Relaxed structures: amorphous SiO2/HfO2 with an oxide layer of 50% Li and 50% Pr

Each slab has the added oxide between SiO2 below and HfO2 above. Learned potentials melted, quenched and relaxed it. DFT then relaxed only its middle, for up to 12 steps.

A slab (Hf24Li4O104Pr4Si24), relaxed in r2SCAN:
160
Lattice="10.5 0 0 0 10.5 0 0 0 28" pbc="T T F"
O 3.835 1.949 5.044
O 5.42 7.312 5.043
O 4.566 9.791 5.126
O 7.179 9.641 5.204
O 4.214 4.76 5.291
O 2.009 0.063 5.478
O 0.617 8.298 5.535
O 9.753 10.49 5.536
O 2.869 7.014 5.582
Si 5.799 8.831 5.609
Si 3.579 0.453 5.687
O 0.619 5.64 5.67
Si 4.319 6.324 5.786
O 7.817 1.751 5.893
Si 3.627 3.347 5.89
Si 8.202 0.136 6.016
Si 0.658 9.84 6.032
O 2.006 3.444 6.068
Si 1.352 7.005 6.13
O 9.778 3.491 6.178
Si 0.667 4.243 6.5
Si 8.435 2.931 6.878
O 5.976 8.555 7.202
O 3.978 0.544 7.265
O 4.425 3.103 7.286
O 7.401 4.099 7.401
O 4.625 6.351 7.389
O 0.725 9.852 7.641
O 8.092 10.269 7.611
O 1.272 7.04 7.764
Si 4.677 1.736 8.124
O 0.771 4.534 8.099
O 8.822 2.155 8.245
Si 5.634 7.336 8.215
O 9.264 5.979 8.283
O 6.238 1.427 8.448
Si 7.872 5.147 8.618
Si 0.339 5.997 8.636
Si 7.788 0.97 8.659
O 6.863 6.361 8.665
Si 1.205 9.768 9.177
O 3.966 1.914 9.538
O 4.896 7.885 9.521
O 2.827 9.582 9.495
O 0.721 0.668 9.814
O 7.883 4.453 10.047
O 0.528 8.575 10.052
O 8.065 0.558 10.152
O 0.645 6.057 10.218
Li 9.484 3.521 10.296
Li 3.98 3.474 10.384
Si 3.743 8.565 10.394
Li 3.383 0.746 10.758
O 2.742 7.457 11.037
Si 1.064 7.404 11.067
Si 0.532 0.834 11.432
O 10.391 2.357 11.561
O 4.519 9.439 11.557
Si 8.259 0.257 11.721
O 4.647 4.008 11.975
O 9.821 10.348 11.953
O 1.957 0.517 12.074
O 7.238 9.574 12.051
Pr 6.729 5.109 12.223
O 5.91 7.289 12.335
O 8.057 1.649 12.541
Si 5.829 8.868 12.493
O 8.794 4.19 12.631
O 0.668 7.383 12.588
Si 9.302 2.714 12.804
Li 2.891 6.607 12.985
Si 3.976 3.775 13.456
O 2.734 4.796 13.7
O 3.582 2.27 13.852
O 5.554 9.486 13.972
Pr 2.998 0.093 14.121
O 10.152 2.439 14.135
O 2.974 8.071 14.222
O 5.284 4.27 14.374
O 7.174 5.789 14.701
O 0.703 10.396 14.674
Pr 0.597 8.016 14.866
O 8.359 8.132 15.117
O 8.041 0.53 15.167
O 9.821 5.978 15.15
Pr 1.083 4.252 15.329
Hf 9.88 0.998 15.615
Si 6.097 4.902 15.628
Si 8.372 6.532 15.557
Hf 6.944 9.493 15.557
Hf 3.679 7.71 16.051
O 2.122 6.341 16.29
O 5.149 6.013 16.438
O 6.947 3.846 16.479
O 2.275 9.212 16.455
O 5.071 9.203 16.505
O 10.229 2.671 16.63
O 2.267 3.148 16.99
O 7.83 6.497 17.082
O 10.253 10.172 17.354
O 7.261 9.861 17.519
O 10.479 6.449 17.72
O 5.021 2.758 17.768
O 3.576 7.541 18.129
Hf 1.727 9.957 18.231
Hf 6.965 2.983 18.319
O 3.51 0.385 18.402
Hf 1.854 6.318 18.363
Hf 5.306 9.921 18.506
O 8.651 1.647 18.62
Hf 3.324 2.916 18.553
Hf 10.282 2.934 18.591
Hf 5.102 6.26 18.602
O 8.736 4.234 18.717
O 3.515 4.993 18.763
Hf 8.908 6.306 18.778
Hf 8.806 10.061 18.78
O 1.079 1.295 19.103
O 5.944 8.075 19.147
O 1.31 8.226 19.14
O 6.261 1.052 19.178
O 1.028 4.515 19.159
O 6.312 4.751 19.157
O 8.683 8.198 19.277
O 4.891 9.896 20.748
O 4.89 2.908 20.755
O 10.144 2.892 20.757
O 4.893 6.398 20.756
O 10.148 6.395 20.758
O 10.141 9.901 20.751
O 7.418 2.902 20.95
O 7.423 6.396 20.945
O 2.168 9.901 20.943
O 2.168 2.902 20.955
O 2.171 6.399 20.951
O 7.415 9.897 20.954
Hf 1.053 1.15 21.237
Hf 6.306 1.15 21.237
Hf 1.055 4.65 21.243
Hf 6.302 4.65 21.24
Hf 6.304 8.145 21.236
Hf 1.056 8.15 21.235
Hf 3.639 2.901 22.341
Hf 8.889 2.897 22.339
Hf 3.64 6.401 22.341
Hf 8.888 6.396 22.338
Hf 3.639 9.899 22.331
Hf 8.891 9.897 22.336
O 10.182 1.145 22.711
O 4.931 1.151 22.704
O 10.182 4.646 22.712
O 4.933 4.653 22.715
O 4.933 8.15 22.708
O 10.183 8.152 22.705
O 2.492 1.148 22.762
O 7.742 1.151 22.764
O 2.491 4.653 22.772
O 7.741 4.65 22.767
O 7.742 8.143 22.764
O 2.492 8.154 22.762

A slab (Hf24Li4O104Pr4Si24), relaxed in r2SCAN:
160
Lattice="10.5 0 0 0 10.5 0 0 0 28" pbc="T T F"
O 3.696 0.195 5.096
O 1.957 2.213 5.134
O 0.95 10.071 5.183
O 6.264 9.827 5.296
O 7.103 7.134 5.469
O 8.821 9.131 5.479
Si 2.177 0.62 5.556
O 6.562 4.452 5.564
O 1.336 4.87 5.65
O 9.173 5.46 5.56
O 0.394 7.495 5.811
O 3.919 3.954 5.908
Si 7.304 8.705 5.924
Si 5.102 0.3 5.952
Si 2.313 3.588 6
Si 7.601 5.665 6.006
Si 10.387 9.056 5.967
O 5.554 1.892 6.072
Si 0.138 5.901 6.161
Si 5.445 3.518 6.366
O 2.238 0.575 7.164
O 4.855 10.169 7.437
O 2.057 3.175 7.547
O 6.982 8.707 7.538
O 10.259 9.547 7.51
O 7.612 5.646 7.629
O 0.058 5.784 7.775
O 5.776 3.847 7.956
Si 1.889 1.726 8.232
O 4.657 7.613 8.342
Si 5.565 8.991 8.302
O 0.335 1.472 8.628
O 2.114 6.895 8.718
Si 6.919 4.729 8.76
Si 10.296 10.442 8.838
Li 10.058 3.388 8.92
Si 0.787 6.086 9.201
O 2.917 1.599 9.414
Si 3.47 7.347 9.435
O 8.072 3.82 9.509
O 0.936 9.662 9.665
O 1.27 4.63 9.799
O 6.39 5.783 9.812
O 5.798 9.447 9.825
O 9.053 0.116 9.854
O 10.345 6.747 10.287
O 3.19 8.658 10.349
O 3.937 6.215 10.488
O 10.139 3.111 10.867
Si 1.845 9.355 10.941
Si 3.007 1.639 11.015
Si 8.531 3.42 11.093
Si 5.447 6.081 11.066
O 7.881 1.942 11.316
Si 1.006 3.933 11.268
Si 8.567 0.442 11.439
O 4.53 1.804 11.413
Si 6.027 9.155 11.417
O 2.275 0.294 11.595
O 2.152 2.871 11.594
O 5.923 7.521 11.688
O 7.513 9.714 11.717
O 5.518 4.815 12.021
O 8.442 4.581 12.171
O 1.211 8.531 12.164
O 0.927 4.919 12.523
Pr 10.02 6.686 12.529
O 5.006 9.817 12.466
O 9.56 0.411 12.693
Li 0.63 10.114 13.144
Hf 4.933 1.389 13.292
Si 5.123 4.743 13.613
O 4.011 5.944 13.809
O 6.747 1.548 13.866
O 4.348 3.315 13.872
Li 7.779 3.799 13.902
Pr 3.563 8.374 13.886
O 3.405 0.491 14.217
O 6.436 4.931 14.478
O 0.994 6.834 14.579
Pr 2.346 4.738 14.939
O 5.378 8.247 15.044
Li 6.274 6.594 15.133
O 9.349 8.45 15.113
O 1.329 9.36 15.053
Pr 8.318 0.804 15.204
O 1.605 2.569 15.474
O 8.85 3.165 15.463
Si 0.417 8.056 15.475
Hf 2.281 0.587 15.79
O 9.147 5.758 16.447
O 3.982 4.333 16.63
Si 8.668 4.205 16.665
O 7.237 9.58 16.669
O 3.608 9.77 16.651
O 0.201 0.893 16.806
O 3.563 6.984 16.799
O 6.654 1.58 16.87
O 6.737 6.968 16.976
Hf 8.489 7.993 17.007
Hf 5.054 8.321 17.003
O 0.195 7.697 17.074
O 3.315 1.737 17.226
O 7.168 4.169 17.35
Hf 0.939 2.797 17.391
Hf 5.228 2.971 17.424
O 1.582 4.775 17.399
O 9.759 3.871 17.905
Hf 3.437 5.673 18.257
Hf 0.058 5.933 18.309
Hf 7.051 0.335 18.428
O 8.87 9.348 18.485
Hf 3.566 0.197 18.58
Hf 6.69 5.712 18.605
O 5.303 9.625 18.611
O 1.784 9.784 18.64
Hf 10.469 0.043 18.67
O 5.117 4.411 18.847
O 8.641 6.683 18.875
O 5.096 6.948 18.931
O 8.715 1.399 18.995
O 5.226 1.66 19.02
O 1.437 1.864 19.037
O 1.741 6.671 19.052
O 6.929 5.704 20.647
O 10.425 5.703 20.649
O 3.42 0.454 20.65
O 6.924 0.455 20.65
O 10.423 0.454 20.651
O 3.427 5.705 20.65
O 6.93 2.983 20.847
O 10.427 2.982 20.849
O 3.427 8.233 20.845
O 6.926 8.232 20.842
O 10.427 8.232 20.845
O 3.428 2.982 20.85
Hf 1.676 1.87 21.136
Hf 5.18 1.872 21.135
Hf 8.677 1.87 21.136
Hf 1.677 7.121 21.132
Hf 5.176 7.121 21.13
Hf 8.677 7.12 21.13
Hf 3.428 4.456 22.237
Hf 6.93 4.46 22.235
Hf 10.427 4.456 22.237
Hf 3.426 9.708 22.235
Hf 6.925 9.705 22.234
Hf 10.425 9.707 22.235
O 1.674 0.502 22.609
O 5.174 0.503 22.607
O 8.675 0.503 22.611
O 1.678 5.752 22.605
O 5.18 5.753 22.604
O 8.677 5.755 22.608
O 1.677 3.31 22.664
O 5.181 3.312 22.661
O 8.678 3.313 22.661
O 1.676 8.561 22.657
O 5.177 8.561 22.658
O 8.674 8.562 22.654

A slab (Hf24Li4O104Pr4Si24), relaxed in r2SCAN:
160
Lattice="10.5 0 0 0 10.5 0 0 0 29" pbc="T T F"
O 6.327 1.685 5.547
O 8.274 3.358 5.466
O 5.627 4.313 5.781
O 10.084 5.055 5.875
O 4.597 10.316 5.907
O 1.891 0.118 6.006
Si 6.782 3.162 6.038
O 0.167 2.249 6.18
Si 9.652 3.538 6.322
O 1.067 7.062 6.328
O 9.02 7.674 6.347
O 9.786 10.264 6.307
O 7.184 9.766 6.41
Si 5.993 0.391 6.475
O 3.271 8.268 6.547
O 3.303 5.57 6.622
Si 3.222 9.884 6.628
Si 0.534 0.724 6.71
Si 10.114 6.482 6.685
Si 8.67 9.215 6.838
Si 4.653 4.762 7.047
Si 2.508 6.942 7.04
O 6.888 3.154 7.666
O 4.352 3.371 7.883
O 9.363 3.619 7.905
O 5.704 0.952 7.999
O 5.41 5.811 8.013
O 3.261 10.345 8.18
O 0.81 0.624 8.339
O 9.987 6.098 8.277
Si 5.638 2.513 8.472
O 8.748 9.251 8.459
O 2.224 7.022 8.632
Si 9.175 4.836 8.944
O 6.569 7.898 8.957
Si 2.168 0.381 9.229
O 7.698 5.417 9.208
Si 6.348 6.304 9.213
Si 7.595 9.043 9.585
Si 1.718 7.855 9.906
O 1.901 9.428 9.997
O 6.902 10.414 9.966
O 5.921 2.395 10.058
O 0.169 7.516 10.163
O 9.859 4.331 10.342
O 2.434 1.458 10.361
O 5.376 6.216 10.516
Si 6.61 1.17 10.985
O 8.368 8.596 10.957
Li 9.601 2.17 11.21
O 2.523 7.161 11.246
Si 9.604 7.686 11.376
O 4.636 8.525 11.463
Si 4.441 6.916 11.645
O 7.893 1.632 11.786
O 8.957 6.268 11.808
O 5.403 0.576 11.924
Si 9.88 4.92 11.901
Si 2.124 1.475 12.041
O 0.535 1.309 12.322
O 0.888 5.5 12.321
Si 4.428 9.887 12.385
O 2.889 10.498 12.53
Si 1.433 7.004 12.591
O 0.176 8.07 12.565
O 2.808 2.712 12.714
O 9.387 3.833 12.896
Li 3.085 4.45 12.859
O 4.386 5.937 12.867
O 2.313 7.347 13.842
O 4.727 9.317 13.841
Pr 9.419 1.83 14.097
O 8.527 10.358 14.654
O 2.115 5.158 15.024
Pr 2.712 9.69 15.084
Pr 6.477 9.739 15.312
Pr 5.884 4.723 15.403
Li 9.27 8.685 15.356
O 0.982 2.672 15.466
Si 2.295 6.738 15.518
O 3.834 3.297 15.602
O 7.747 3.376 15.609
Si 2.242 3.68 15.716
O 3.756 7.521 15.736
O 7.582 7.65 15.67
O 4.342 0.495 15.774
O 0.948 7.688 15.773
Li 9.241 4.719 16.043
O 6.34 0.935 17.2
Hf 4.391 1.846 17.166
O 9.46 1.156 17.32
O 5.793 6.127 17.271
O 2.372 6.363 17.326
O 2.374 1.204 17.412
O 5.836 3.459 17.435
O 2.078 3.827 17.351
O 9.459 6.292 17.38
O 9.519 3.664 17.548
O 5.906 8.774 17.516
O 9.418 8.844 17.461
O 2.47 8.967 17.525
Hf 7.772 2.392 17.644
Hf 7.705 7.489 17.641
Hf 0.634 2.287 17.794
Hf 0.601 7.58 17.825
Hf 4.176 7.582 17.805
O 4.34 0.818 18.949
Hf 5.811 4.843 18.99
Hf 2.428 4.944 19.03
Hf 9.411 5.001 19.039
Hf 6.07 10.207 19.005
Hf 9.426 10.237 18.97
Hf 2.485 10.308 19.011
O 7.594 6.026 19.107
O 0.663 0.843 19.236
O 7.748 0.888 19.23
O 4.133 6.133 19.211
O 0.684 6.101 19.256
O 7.639 3.545 19.377
O 4.087 3.621 19.424
O 0.67 8.845 19.44
O 7.698 8.811 19.402
O 0.717 3.541 19.472
O 4.175 8.846 19.464
O 2.42 4.718 21.111
O 5.921 4.722 21.113
O 9.413 4.723 21.113
O 2.42 9.967 21.107
O 5.921 9.97 21.108
O 9.412 9.971 21.108
O 2.423 2.192 21.302
O 5.925 2.194 21.308
O 9.423 2.195 21.306
O 2.422 7.441 21.304
O 5.923 7.443 21.308
O 9.421 7.444 21.306
Hf 0.673 3.307 21.594
Hf 4.173 3.307 21.593
Hf 7.673 3.312 21.597
Hf 0.673 8.555 21.59
Hf 4.174 8.556 21.591
Hf 7.672 8.561 21.594
Hf 2.423 0.72 22.689
Hf 5.924 0.721 22.693
Hf 9.422 0.722 22.692
Hf 2.423 5.97 22.694
Hf 5.924 5.971 22.698
Hf 9.421 5.972 22.697
O 0.674 1.867 23.119
O 4.172 1.866 23.12
O 7.674 1.869 23.12
O 0.671 4.676 23.065
O 4.173 4.676 23.067
O 7.67 4.678 23.075
O 0.673 7.118 23.12
O 4.172 7.118 23.121
O 7.674 7.12 23.122
O 0.67 9.926 23.059
O 4.172 9.925 23.062
O 7.671 9.927 23.07

A slab (Hf24Li4O104Pr4Si24), relaxed in r2SCAN:
160
Lattice="10.5 0 0 0 10.5 0 0 0 29" pbc="T T F"
O 0.204 5.222 5.45
O 10.432 10.447 5.351
O 2.629 0.649 5.452
O 7.85 9.579 5.475
O 0.784 2.546 5.63
O 2.8 4.302 5.569
O 8.093 5.905 5.641
O 5.471 4.987 5.681
O 6.049 7.687 5.834
O 9.876 7.841 5.803
O 5.212 10.276 5.848
Si 1.084 0.961 5.933
Si 1.238 4.073 6.031
Si 9.383 9.387 6.045
Si 6.55 6.152 6.148
O 4.524 2.376 6.165
Si 9.622 6.257 6.15
Si 6.425 9.243 6.232
Si 4.026 0.804 6.321
Si 4.257 4.004 6.264
O 1.032 0.646 7.521
O 1.184 4.244 7.643
O 9.28 9.691 7.65
O 6.723 6.075 7.742
O 4.113 4.438 7.822
O 9.85 6.064 7.769
O 6.734 9.429 7.835
O 3.598 0.367 7.854
Si 2.177 0.593 8.643
Si 8.024 10.09 8.598
O 7.815 1.216 8.689
Si 0.467 5.274 8.663
O 5.628 2.714 8.968
Si 4.718 4.052 9.271
Si 6.662 6.327 9.327
Si 6.428 1.458 9.577
O 2.325 1.875 9.573
O 1.838 9.864 9.637
O 5.532 0.094 9.706
O 9.953 4.478 9.697
O 1.469 6.037 9.697
O 6.293 7.84 9.654
O 5.63 5.227 9.886
O 3.967 8.474 10.11
O 8.024 6.187 10.209
O 8.31 9.811 10.184
Si 5.464 9.065 10.346
O 3.588 3.871 10.4
Si 2.646 9.065 10.778
O 9.667 1.56 10.899
Si 2.62 2.695 10.939
Si 9.131 5.202 10.887
O 7.061 1.618 11.072
Si 8.402 0.618 11.245
Si 1.289 6.38 11.317
O 1.601 7.981 11.393
O 1.179 3.141 11.511
O 10.194 6.185 11.682
Li 7.407 7.764 11.779
O 6.022 9.102 11.814
O 8.375 4.271 11.943
O 3.413 1.938 12.111
Si 0.157 2.025 12.116
O 3.089 9.885 12.089
O 2.151 5.606 12.412
O 8.425 0.069 12.729
O 0.829 0.749 12.748
Li 6.01 2.286 12.731
Li 1.109 9.446 12.76
Si 3.643 0.605 13.058
O 5.236 0.712 13.264
O 9.788 2.649 13.36
Si 8.492 3.682 13.495
O 7.36 7.846 13.632
Hf 6.722 9.75 13.718
O 7.207 2.862 13.975
Si 2.747 5.328 13.974
O 4.322 5.547 13.961
O 0.31 8.894 14.248
O 2.933 0.362 14.499
O 2.261 3.843 14.517
O 8.807 4.772 14.594
Pr 10.043 0.407 14.778
Pr 9.87 6.858 14.833
O 1.989 6.433 14.932
O 5.217 9.211 14.923
Pr 5.752 6.947 15.121
Li 1.884 8.38 15.185
O 7.84 10.349 15.34
O 8.101 7.094 16.124
Hf 4.054 10.362 16.169
Hf 2.03 3.215 16.39
Pr 7.105 3.195 16.473
O 0.538 1.704 16.628
O 3.472 8.204 16.605
O 5.725 0.919 16.724
O 0.691 7.839 16.779
O 3.361 1.793 16.874
O 0.757 4.892 16.908
O 3.285 4.68 17.037
O 5.953 5.318 16.986
Hf 2.279 6.502 17.136
O 6.302 8.407 17.334
Hf 7.331 10.255 17.336
O 8.375 1.6 17.708
O 8.462 4.584 17.83
Hf 7.497 6.415 17.818
O 9.241 9.746 17.808
O 3.867 10.134 18.241
Hf 10.225 1.255 18.432
O 5.84 3.083 18.421
Hf 10.469 8.373 18.549
Hf 10.22 4.95 18.631
O 3.695 6.604 18.639
Hf 4.724 8.302 18.569
Hf 4.576 1.569 18.724
Hf 4.575 4.679 18.697
O 9.14 6.858 18.877
O 1.137 6.568 18.982
O 0.504 3.07 19.057
O 0.902 10.148 19.106
O 6.335 10.439 19.146
O 3.426 3.12 19.261
O 6.236 6.807 19.343
O 4.844 8.608 20.569
O 10.159 1.269 20.738
O 4.951 5.035 20.726
O 10.284 4.958 20.731
O 2.247 8.418 20.835
O 10.264 8.357 20.775
O 5.059 1.452 20.892
O 2.324 4.956 20.895
O 2.264 1.3 20.981
Hf 1.424 3.164 21.122
Hf 1.217 6.618 21.141
Hf 6.25 10.113 21.128
O 7.519 4.657 21.184
Hf 1.135 10.114 21.205
Hf 6.46 6.483 21.312
O 7.495 8.508 21.355
O 7.57 1.024 21.78
Hf 3.734 8.391 22.25
Hf 6.371 2.962 22.27
Hf 9.098 4.842 22.369
Hf 3.853 5.092 22.404
Hf 9.156 8.184 22.406
Hf 3.786 1.205 22.502
Hf 9.331 1.505 22.501
O 0.094 3.168 22.648
O 3.01 3.169 22.573
O 10.404 6.594 22.71
O 2.59 6.709 22.739
O 5.082 6.921 22.686
O 5.029 9.928 22.698
O 7.964 6.534 22.829
O 2.479 10.051 22.811
O 10.002 10.079 22.854
O 8.181 3.114 23.21
O 5.542 4.447 23.19
O 5.311 1.895 23.51

A slab (Hf24Li4O104Pr4Si24), relaxed in r2SCAN:
160
Lattice="10.5 0 0 0 10.5 0 0 0 28" pbc="T T F"
O 8.019 7.15 5.004
O 6.321 9.27 5.109
O 5.318 6.712 5.256
O 4.869 4.063 5.397
O 8.17 0.663 5.459
O 5.598 1.404 5.631
Si 6.573 7.713 5.582
O 0.346 6.641 5.651
O 3.066 2.214 5.809
Si 6.651 0.181 5.896
O 2.818 5.676 5.902
O 0.367 1.914 6.047
Si 4.449 5.534 5.997
Si 9.285 6.987 6.043
Si 4.62 2.615 6.129
O 8.524 3.012 6.228
Si 9.27 1.555 6.324
O 1.88 10.378 6.374
Si 1.857 1.486 6.606
Si 1.638 6.504 6.653
O 9.398 8.479 6.695
O 8.886 5.684 6.925
O 2.342 7.92 6.973
O 6.735 7.722 7.202
Si 8.494 4.187 7.341
O 6.513 10.289 7.494
O 9.37 0.597 7.648
O 4.791 5.529 7.592
Si 1.972 9.331 7.608
O 4.869 2.918 7.73
O 7.057 4.287 8.041
Si 9.541 9.507 7.951
O 1.124 5.967 8.119
O 2.27 1.735 8.194
Si 6.81 8.898 8.312
O 9.59 3.572 8.369
Si 5.484 4.293 8.386
O 0.569 9.319 8.444
O 3.149 9.835 8.6
O 8.347 9.047 8.947
Si 2.951 0.77 9.337
O 5.899 8.54 9.543
Si 0.736 6.127 9.759
Si 9.633 3.613 9.977
O 5.228 4.521 9.964
O 4.346 1.115 10.072
O 10.014 5.147 10.247
O 0.302 7.572 10.246
O 0.259 2.541 10.361
O 1.877 0.471 10.527
Li 9.158 8.328 10.556
O 8.239 3.227 10.692
O 1.996 5.591 10.655
Li 1.628 8.68 10.896
Si 6.138 8.315 11.144
Si 0.777 1.379 11.331
O 5.615 6.792 11.399
Si 5.044 0.726 11.511
Si 5.288 5.198 11.46
O 6.399 1.596 11.609
O 7.659 8.335 11.648
O 5.303 9.62 11.717
O 10.209 0.433 12.006
Si 7.313 2.897 11.982
Si 2.47 5.969 12.174
O 6.359 4.235 12.272
O 3.895 5.153 12.272
O 2.495 7.603 12.276
O 1.559 2.219 12.526
O 4.04 1.154 12.694
O 8.152 2.659 13.335
Si 2.718 1.59 13.513
O 1.612 5.46 13.481
O 9.092 5.582 13.812
Pr 8.342 7.834 13.806
O 1.974 0.27 14.1
Pr 10.073 1.282 14.208
O 8.534 10.126 14.341
O 6.566 6.396 14.395
Pr 2.267 8.501 14.367
O 3.076 2.73 14.59
O 6.155 8.9 14.682
Hf 0.164 5.328 14.871
O 4.01 7.205 14.918
Pr 7.445 4.274 15.038
O 0.176 7.597 14.96
O 5.993 1.938 15.201
Si 5.584 7.431 15.162
Hf 6.963 0.184 15.423
O 9.971 3.474 15.45
Li 3.448 5.544 15.604
Hf 4.335 2.567 16.122
O 5.171 4.538 16.3
O 0.894 1.475 16.465
O 8.482 1.014 16.609
O 1.483 5.886 16.576
O 9.191 5.999 16.582
O 3.703 0.749 16.726
O 5.835 7.226 16.735
Hf 0.025 7.612 17.025
O 9.073 8.826 17.202
O 6.378 10.017 17.187
Hf 9.774 2.389 17.319
O 1.506 8.984 17.387
O 8.064 3.671 17.456
O 3.102 3.832 17.707
Hf 1.852 0.416 17.808
O 5.285 2.593 18.039
Hf 5.055 4.518 18.312
O 0.023 3.942 18.439
Hf 1.734 5.038 18.395
Hf 8.741 5.221 18.386
Hf 5.08 0.509 18.46
Hf 5.531 7.825 18.532
O 4.093 9.132 18.499
Hf 8.271 10.126 18.473
O 10.329 0.919 18.784
O 6.766 5.87 18.872
O 3.614 6.202 18.902
O 0.048 6.518 18.878
Li 2.464 8.335 18.978
O 6.987 1.058 19.083
O 3.233 1.161 19.088
O 7.1 8.678 19.226
O 1.713 4.988 20.616
O 5.208 4.99 20.618
O 8.718 4.992 20.618
O 1.708 10.239 20.61
O 5.218 10.24 20.611
O 8.713 10.242 20.611
O 1.717 2.267 20.799
O 5.211 2.268 20.804
O 8.714 2.267 20.804
O 1.714 7.514 20.808
O 5.213 7.516 20.806
O 8.711 7.516 20.806
Hf 3.463 1.15 21.089
Hf 10.465 1.148 21.091
Hf 6.963 1.151 21.092
Hf 3.463 6.397 21.101
Hf 6.962 6.4 21.098
Hf 10.462 6.397 21.101
Hf 1.715 3.732 22.197
Hf 5.212 3.733 22.199
Hf 8.716 3.733 22.197
Hf 1.713 8.983 22.195
Hf 5.214 8.985 22.195
Hf 8.713 8.987 22.195
O 3.463 2.58 22.624
O 6.963 2.586 22.62
O 10.466 2.583 22.617
O 3.459 5.023 22.574
O 6.963 5.026 22.569
O 10.467 5.026 22.575
O 3.465 7.834 22.627
O 6.961 7.837 22.624
O 10.461 7.836 22.623
O 3.461 10.274 22.557
O 6.965 10.279 22.567
O 10.462 10.277 22.566

A slab (Hf24Li4O104Pr4Si24), relaxed in r2SCAN:
160
Lattice="10.5 0 0 0 10.5 0 0 0 29" pbc="T T F"
O 5.676 0.878 5.377
O 5.989 3.707 5.509
O 4.788 8.552 5.593
O 7.83 5.786 5.785
O 5.156 6.067 6.139
O -0.001 6.681 6.232
Si 5.198 10.013 6.196
Si 5.959 2.256 6.259
Si 6.423 5.077 6.285
O 2.629 6.923 6.271
Si 4.192 7.309 6.499
O 1.403 4.589 6.648
Si 8.938 6.659 6.639
O 8.448 8.192 6.632
O 2.158 2.069 6.653
O 8.978 0.225 6.867
O 7.445 2.252 6.882
O 3.774 10.405 6.865
Si 1.363 6.176 6.972
O 10.113 2.678 7.175
O 6.44 9.789 7.217
Si 1.163 3.161 7.335
Si 3.377 1.341 7.449
O 4.737 2.256 7.359
Si 8.029 9.513 7.425
Si 8.837 1.728 7.48
O 6.666 4.734 7.879
O 8.926 6.031 8.15
O 4.245 7.67 8.096
O 1.363 6.406 8.6
O 6.693 7.176 8.72
Si 7.486 5.762 8.833
O 2.813 1.052 8.946
O 1.645 3.34 8.891
O 8.263 9.516 9.035
O 8.643 1.626 9.087
Si 5.213 7.354 9.337
Si 2.617 2.511 9.857
Si 8.613 0.261 10.145
O 4.822 5.981 10.064
O 7.803 5.054 10.248
Si 1.151 6.529 10.199
O 5.005 8.706 10.192
O 3.792 3.546 10.324
O 10.168 10.236 10.397
Li 3.189 9.925 10.458
O 1.234 8.092 10.64
O 10.23 5.993 10.721
Li 7.045 2.185 10.808
O 2.353 5.712 10.925
O 7.062 10.417 10.882
Si 3.851 5.064 11.013
O 1.95 2.017 11.202
Si 8.971 5.269 11.411
Si 5.755 9.597 11.364
O 8.719 1.407 11.523
Si 0.342 9.222 11.458
O 4.567 0.156 11.704
O 9.513 3.821 11.931
O 1.655 10.07 12.073
O 6.044 2.725 12.215
Si 1.73 1.131 12.512
O 4.397 5.238 12.515
O 9.788 8.773 12.541
Si 9.436 2.331 12.587
O 8.17 6.012 12.582
O 5.925 8.541 12.57
O 0.344 1.674 13.14
Hf 5.015 1.491 13.266
O 2.864 1.32 13.645
Pr 6.625 4.435 13.697
Pr 4.081 7.357 13.758
Pr 7.968 8.087 13.784
O 8.661 2.524 14.003
O 6.261 0.421 14.341
O 1.9 7.384 14.338
O 6.028 6.47 14.65
O 5.235 2.808 14.841
O 9.739 7.137 14.947
O 8.623 4.648 15.345
Si 0.727 7.639 15.379
Si 9.039 3.084 15.538
Pr 1.802 0.87 15.844
O 0.763 9.183 16.005
Hf 6.067 1.476 16.084
O 0.059 2.741 16.09
O 4.282 8.09 16.097
O 4.135 0.502 16.232
O 7.575 8.002 16.25
O 7.91 2.323 16.416
Hf 5.776 6.668 16.679
Hf 9.037 6.207 16.791
O 0.686 6.863 16.85
O 4.683 5.067 16.856
Hf 4.326 9.468 17.532
O 2.44 2.358 17.629
O 7.257 5.733 17.619
O 6.203 0.029 17.662
O 5.623 2.617 17.802
O 9.508 4.558 17.823
O 9.245 10.298 17.76
Li 7.58 3.718 17.945
O 2.226 4.962 17.949
O 2.294 10.038 17.865
Hf 0.688 3.677 18.045
Hf 7.738 8.96 18.036
Hf 3.953 3.775 18.133
Hf 0.677 8.556 18.167
O 5.753 8.037 18.332
O 9.291 7.714 18.382
O 0.469 2.049 19.244
O 1.965 7.329 19.151
Hf 9.262 0.917 19.403
Hf 2.394 0.979 19.367
Hf 5.88 1.257 19.395
O 7.701 2.17 19.421
Si 2.221 5.763 19.541
O 4.186 10.201 19.609
O 4.019 2.246 19.697
O 3.799 5.106 19.767
O 0.573 9.989 19.801
O 7.578 10.039 19.845
O 0.896 4.801 19.872
Li 5.547 7.158 19.982
O 2.333 0.762 21.46
O 5.833 0.766 21.461
O 9.325 0.767 21.462
O 2.334 6.012 21.46
O 5.831 6.015 21.459
O 9.325 6.016 21.46
O 2.337 3.486 21.652
O 5.838 3.489 21.657
O 9.337 3.49 21.657
O 2.338 8.737 21.653
O 5.838 8.739 21.658
O 9.336 8.741 21.657
Hf 0.587 4.603 21.944
Hf 4.087 4.604 21.944
Hf 7.586 4.606 21.947
Hf 0.588 9.853 21.945
Hf 4.088 9.853 21.945
Hf 7.586 9.856 21.949
Hf 2.337 2.017 23.044
Hf 5.837 2.018 23.047
Hf 9.336 2.02 23.046
Hf 2.338 7.266 23.042
Hf 5.838 7.266 23.046
Hf 9.336 7.269 23.045
O 0.584 0.724 23.414
O 4.088 0.723 23.417
O 7.582 0.727 23.421
O 0.584 5.974 23.412
O 4.087 5.972 23.416
O 7.582 5.976 23.419
O 0.59 3.165 23.47
O 4.085 3.165 23.471
O 7.588 3.168 23.473
O 0.59 8.414 23.47
O 4.087 8.415 23.471
O 7.589 8.418 23.473
